Relaxed structures from a DFT study of Al (Fm-3m); under a constant hydrostatic tension of 2 GPa, in shear on (111) along [11-2]

They can include metastable forms, forms that only their symmetry keeps from distorting, and reference structures, such as a clean host or a free molecule. Many lattices were held, and may come from another functional.

The crystal (Al), relaxed in r2SCAN with the lattice free, under a hydrostatic tension of 2 GPa:
{"group": "Fm-3m", "cell": {"a": 4.018}, "sites": [["Al", "4a", 0, 0, 0]]}

The crystal (Al), relaxed in r2SCAN with its shear strain held at 1.4% and its other strains free, under a hydrostatic tension of 2 GPa:
{"group": "C2/m", "cell": {"a": 4.901, "b": 2.843, "c": 2.86, "beta": 125.48}, "sites": [["Al", "2a", 0, 0, 0]]}

The crystal (Al), relaxed in r2SCAN with its shear strain held at 3.5% and its other strains free, under a hydrostatic tension of 2 GPa:
{"group": "C2/m", "cell": {"a": 4.875, "b": 2.846, "c": 2.89, "beta": 125.88}, "sites": [["Al", "2a", 0, 0, 0]]}

The crystal (Al), relaxed in r2SCAN with its shear strain held at 7% and its other strains free, under a hydrostatic tension of 2 GPa:
{"group": "C2/m", "cell": {"a": 4.843, "b": 2.848, "c": 2.944, "beta": 126.67}, "sites": [["Al", "2a", 0, 0, 0]]}

The crystal (Al), relaxed in r2SCAN with its shear strain held at 10.5% and its other strains free, under a hydrostatic tension of 2 GPa:
{"group": "C2/m", "cell": {"a": 4.827, "b": 2.848, "c": 3.003, "beta": 127.61}, "sites": [["Al", "2a", 0, 0, 0]]}

The crystal (Al), relaxed in r2SCAN with its shear strain held at 14% and its other strains free, under a hydrostatic tension of 2 GPa:
{"group": "C2/m", "cell": {"a": 4.822, "b": 2.845, "c": 3.065, "beta": 128.63}, "sites": [["Al", "2a", 0, 0, 0]]}

The crystal (Al), relaxed in r2SCAN with its shear strain held at 17.5% and its other strains free, under a hydrostatic tension of 2 GPa:
{"group": "C2/m", "cell": {"a": 4.83, "b": 2.833, "c": 3.133, "beta": 129.69}, "sites": [["Al", "2a", 0, 0, 0]]}

The crystal (Al), relaxed in r2SCAN with its shear strain held at 21% and its other strains free, under a hydrostatic tension of 2 GPa:
{"group": "C2/m", "cell": {"a": 4.846, "b": 2.82, "c": 3.202, "beta": 130.77}, "sites": [["Al", "2a", 0, 0, 0]]}

The crystal (Al), relaxed in r2SCAN with its shear strain held at 24.5% and its other strains free, under a hydrostatic tension of 2 GPa:
{"group": "C2/m", "cell": {"a": 4.862, "b": 2.809, "c": 3.27, "beta": 131.86}, "sites": [["Al", "2a", 0, 0, 0]]}

The crystal (Al), relaxed in r2SCAN with its shear strain held at 19.18% and its other strains free, under a hydrostatic tension of 2 GPa:
{"group": "C2/m", "cell": {"a": 4.836, "b": 2.827, "c": 3.165, "beta": 130.2}, "sites": [["Al", "2a", 0, 0, 0]]}

The crystal (Al), relaxed in PBEsol with the lattice free, under a hydrostatic tension of 2 GPa:
{"group": "Fm-3m", "cell": {"a": 4.05}, "sites": [["Al", "4a", 0, 0, 0]]}

The crystal (Al), relaxed in PBEsol with its shear strain held at 1.4% and its other strains free, under a hydrostatic tension of 2 GPa:
{"group": "C2/m", "cell": {"a": 4.941, "b": 2.866, "c": 2.883, "beta": 125.51}, "sites": [["Al", "2a", 0, 0, 0]]}

The crystal (Al), relaxed in PBEsol with its shear strain held at 3.5% and its other strains free, under a hydrostatic tension of 2 GPa:
{"group": "C2/m", "cell": {"a": 4.915, "b": 2.868, "c": 2.913, "beta": 125.93}, "sites": [["Al", "2a", 0, 0, 0]]}

The crystal (Al), relaxed in PBEsol with its shear strain held at 7% and its other strains free, under a hydrostatic tension of 2 GPa:
{"group": "C2/m", "cell": {"a": 4.883, "b": 2.872, "c": 2.967, "beta": 126.73}, "sites": [["Al", "2a", 0, 0, 0]]}

The crystal (Al), relaxed in PBEsol with its shear strain held at 10.5% and its other strains free, under a hydrostatic tension of 2 GPa:
{"group": "C2/m", "cell": {"a": 4.867, "b": 2.872, "c": 3.027, "beta": 127.67}, "sites": [["Al", "2a", 0, 0, 0]]}

The crystal (Al), relaxed in PBEsol with its shear strain held at 14% and its other strains free, under a hydrostatic tension of 2 GPa:
{"group": "C2/m", "cell": {"a": 4.864, "b": 2.866, "c": 3.091, "beta": 128.67}, "sites": [["Al", "2a", 0, 0, 0]]}

The crystal (Al), relaxed in PBEsol with its shear strain held at 17.5% and its other strains free, under a hydrostatic tension of 2 GPa:
{"group": "C2/m", "cell": {"a": 4.875, "b": 2.852, "c": 3.161, "beta": 129.71}, "sites": [["Al", "2a", 0, 0, 0]]}

The crystal (Al), relaxed in PBEsol with its shear strain held at 21% and its other strains free, under a hydrostatic tension of 2 GPa:
{"group": "C2/m", "cell": {"a": 4.894, "b": 2.836, "c": 3.233, "beta": 130.77}, "sites": [["Al", "2a", 0, 0, 0]]}

The crystal (Al), relaxed in PBEsol with its shear strain held at 24.5% and its other strains free, under a hydrostatic tension of 2 GPa:
{"group": "C2/m", "cell": {"a": 4.914, "b": 2.823, "c": 3.303, "beta": 131.84}, "sites": [["Al", "2a", 0, 0, 0]]}

The crystal (Al), relaxed in PBEsol with its shear strain held at 22.75% and its other strains free, under a hydrostatic tension of 2 GPa:
{"group": "C2/m", "cell": {"a": 4.904, "b": 2.829, "c": 3.268, "beta": 131.31}, "sites": [["Al", "2a", 0, 0, 0]]}

The crystal (Al), relaxed in PBEsol with its shear strain held at 19.6% and its other strains free, under a hydrostatic tension of 2 GPa:
{"group": "C2/m", "cell": {"a": 4.886, "b": 2.842, "c": 3.204, "beta": 130.35}, "sites": [["Al", "2a", 0, 0, 0]]}

The crystal (Al), relaxed in RPBE with the lattice free, under a hydrostatic tension of 2 GPa:
{"group": "Fm-3m", "cell": {"a": 4.101}, "sites": [["Al", "4a", 0, 0, 0]]}

The crystal (Al), relaxed in RPBE with its shear strain held at 1.4% and its other strains free, under a hydrostatic tension of 2 GPa:
{"group": "C2/m", "cell": {"a": 5.001, "b": 2.9, "c": 2.919, "beta": 125.47}, "sites": [["Al", "2a", 0, 0, 0]]}

The crystal (Al), relaxed in RPBE with its shear strain held at 3.5% and its other strains free, under a hydrostatic tension of 2 GPa:
{"group": "C2/m", "cell": {"a": 4.977, "b": 2.903, "c": 2.95, "beta": 125.92}, "sites": [["Al", "2a", 0, 0, 0]]}

The crystal (Al), relaxed in RPBE with its shear strain held at 7% and its other strains free, under a hydrostatic tension of 2 GPa:
{"group": "C2/m", "cell": {"a": 4.945, "b": 2.905, "c": 3.005, "beta": 126.73}, "sites": [["Al", "2a", 0, 0, 0]]}

The crystal (Al), relaxed in RPBE with its shear strain held at 10.5% and its other strains free, under a hydrostatic tension of 2 GPa:
{"group": "C2/m", "cell": {"a": 4.93, "b": 2.904, "c": 3.066, "beta": 127.66}, "sites": [["Al", "2a", 0, 0, 0]]}

The crystal (Al), relaxed in RPBE with its shear strain held at 14% and its other strains free, under a hydrostatic tension of 2 GPa:
{"group": "C2/m", "cell": {"a": 4.929, "b": 2.897, "c": 3.132, "beta": 128.66}, "sites": [["Al", "2a", 0, 0, 0]]}

The crystal (Al), relaxed in RPBE with its shear strain held at 17.5% and its other strains free, under a hydrostatic tension of 2 GPa:
{"group": "C2/m", "cell": {"a": 4.942, "b": 2.88, "c": 3.204, "beta": 129.69}, "sites": [["Al", "2a", 0, 0, 0]]}

The crystal (Al), relaxed in RPBE with its shear strain held at 21% and its other strains free, under a hydrostatic tension of 2 GPa:
{"group": "C2/m", "cell": {"a": 4.962, "b": 2.864, "c": 3.278, "beta": 130.75}, "sites": [["Al", "2a", 0, 0, 0]]}

The crystal (Al), relaxed in RPBE with its shear strain held at 24.5% and its other strains free, under a hydrostatic tension of 2 GPa:
{"group": "C2/m", "cell": {"a": 4.984, "b": 2.849, "c": 3.35, "beta": 131.82}, "sites": [["Al", "2a", 0, 0, 0]]}

The crystal (Al), relaxed in RPBE with its shear strain held at 22.75% and its other strains free, under a hydrostatic tension of 2 GPa:
{"group": "C2/m", "cell": {"a": 4.973, "b": 2.856, "c": 3.314, "beta": 131.28}, "sites": [["Al", "2a", 0, 0, 0]]}

The crystal (Al), relaxed in RPBE with its shear strain held at 19.76% and its other strains free, under a hydrostatic tension of 2 GPa:
{"group": "C2/m", "cell": {"a": 4.954, "b": 2.87, "c": 3.251, "beta": 130.37}, "sites": [["Al", "2a", 0, 0, 0]]}
